Relaxed structures: V4AlSe8

Films of V4AlSe8 with (001) faces were cut to different thicknesses. Each has the bulk's composition, and bare surfaces. Indices refer to the conventional cell of the ordered crystal (F-43m). The in-plane lattice was held at the bulk's, and all atoms relaxed.

The (001) surface of V4AlSe8 (F-43m), 5.0 Å film, spin-polarized, relaxed in r2SCAN:
13
Lattice="7.3031 0 0 0 7.3031 0 0 0 15.7584" pbc="T T F"
Se 0 1.61 6.387
Se 3.652 1.714 6.432
Se 3.652 5.589 6.432
Se 0 5.693 6.387
V 1.896 0 7.028
V 5.407 0 7.028
Al 3.652 3.652 7.879
V 0 1.896 8.73
V 0 5.407 8.73
Se 1.714 3.652 9.326
Se 5.589 3.652 9.326
Se 1.61 0 9.371
Se 5.693 0 9.371

The (001) surface of V4AlSe8 (F-43m), 5.0 Å film, spin-polarized, relaxed in PBEsol:
13
Lattice="7.1073 0 0 0 7.1073 0 0 0 15.7584" pbc="T T F"
Se 0 1.756 6.357
Se 0 5.352 6.357
Se 3.554 1.527 6.538
Se 3.554 5.58 6.538
V 1.542 0 7.039
V 5.566 0 7.039
Al 3.554 3.554 7.879
V 0 1.542 8.72
V 0 5.566 8.72
Se 1.527 3.554 9.22
Se 5.58 3.554 9.22
Se 1.756 0 9.401
Se 5.352 0 9.401

The (001) surface of V4AlSe8 (F-43m), 10.1 Å film, spin-polarized, relaxed in r2SCAN:
26
Lattice="7.3031 0 0 0 7.3031 0 0 0 20.7841" pbc="T T F"
Se 3.652 1.667 6.297
Se 3.652 5.636 6.297
Se 0 1.641 6.5
Se 0 5.662 6.5
V 1.835 0 6.972
V 5.468 0 6.972
Al 3.652 3.652 7.674
V 0 1.62 8.966
V 0 5.683 8.966
Se 1.688 3.652 9.146
Se 5.615 3.652 9.146
Se 1.848 0 9.303
Se 5.455 0 9.303
Se 3.652 1.803 11.481
Se 3.652 5.5 11.481
Se 0 1.963 11.638
Se 0 5.34 11.638
V 2.031 3.652 11.818
V 5.272 3.652 11.818
Al 0 0 13.11
V 3.652 1.816 13.812
V 3.652 5.487 13.812
Se 2.011 3.652 14.284
Se 5.292 3.652 14.284
Se 1.985 0 14.488
Se 5.318 0 14.488

The (001) surface of V4AlSe8 (F-43m), 10.1 Å film, spin-polarized, relaxed in PBEsol:
26
Lattice="7.1073 0 0 0 7.1073 0 0 0 20.7841" pbc="T T F"
Se 3.554 1.516 6.448
Se 3.554 5.591 6.448
Se 0 1.808 6.538
Se 0 5.299 6.538
V 1.532 0 7.031
V 5.575 0 7.031
Al 3.554 3.554 7.732
V 0 1.513 8.974
V 0 5.595 8.974
Se 1.618 3.554 9.216
Se 5.489 3.554 9.216
Se 1.86 0 9.34
Se 5.247 0 9.34
Se 3.554 1.694 11.444
Se 3.554 5.413 11.444
Se 0 1.935 11.568
Se 0 5.172 11.568
V 2.041 3.554 11.81
V 5.066 3.554 11.81
Al 0 0 13.053
V 3.554 2.021 13.753
V 3.554 5.086 13.753
Se 1.746 3.554 14.247
Se 5.361 3.554 14.247
Se 2.038 0 14.336
Se 5.069 0 14.336

The (001) surface of V4AlSe8 (F-43m), 15.1 Å film, spin-polarized, relaxed in r2SCAN:
39
Lattice="7.3031 0 0 0 7.3031 0 0 0 25.8097" pbc="T T F"
Se 3.652 1.665 6.215
Se 3.652 5.638 6.215
Se 0 1.637 6.418
Se 0 5.666 6.418
V 1.837 0 6.895
V 5.466 0 6.895
Al 3.652 3.652 7.589
V 0 1.615 8.882
V 0 5.688 8.882
Se 1.695 3.652 9.064
Se 5.608 3.652 9.064
Se 1.86 0 9.23
Se 5.443 0 9.23
Se 0 1.978 11.517
Se 0 5.326 11.517
Se 3.652 1.788 11.627
Se 3.652 5.515 11.627
V 2.092 3.652 11.7
V 5.212 3.652 11.7
Al 0 0 12.905
V 3.652 2.092 14.11
V 3.652 5.212 14.11
Se 1.788 3.652 14.182
Se 5.515 3.652 14.182
Se 1.978 0 14.292
Se 5.326 0 14.292
Se 0 1.86 16.58
Se 0 5.443 16.58
Se 3.652 1.695 16.745
Se 3.652 5.608 16.745
V 1.615 0 16.927
V 5.688 0 16.927
Al 3.652 3.652 18.221
V 0 1.837 18.915
V 0 5.466 18.915
Se 1.637 0 19.392
Se 5.666 0 19.392
Se 1.665 3.652 19.595
Se 5.638 3.652 19.595

The (001) surface of V4AlSe8 (F-43m), 15.1 Å film, spin-polarized, relaxed in PBEsol:
39
Lattice="7.1073 0 0 0 7.1073 0 0 0 25.8097" pbc="T T F"
Se 3.554 1.515 6.446
Se 3.554 5.592 6.446
Se 0 1.809 6.534
Se 0 5.298 6.534
V 1.534 0 7.031
V 5.573 0 7.031
Al 3.554 3.554 7.733
V 0 1.516 8.966
V 0 5.591 8.966
Se 1.632 3.554 9.228
Se 5.475 3.554 9.228
Se 1.864 0 9.342
Se 5.244 0 9.342
Se 0 1.965 11.54
Se 0 5.142 11.54
Se 3.554 1.672 11.577
Se 3.554 5.435 11.577
V 2.081 3.554 11.857
V 5.026 3.554 11.857
Al 0 0 12.905
V 3.554 2.081 13.952
V 3.554 5.026 13.952
Se 1.672 3.554 14.233
Se 5.435 3.554 14.233
Se 1.965 0 14.27
Se 5.142 0 14.27
Se 0 1.864 16.468
Se 0 5.244 16.468
Se 3.554 1.632 16.581
Se 3.554 5.475 16.581
V 1.516 0 16.843
V 5.591 0 16.843
Al 3.554 3.554 18.076
V 0 1.534 18.779
V 0 5.573 18.779
Se 1.809 0 19.276
Se 5.298 0 19.276
Se 1.515 3.554 19.364
Se 5.592 3.554 19.364
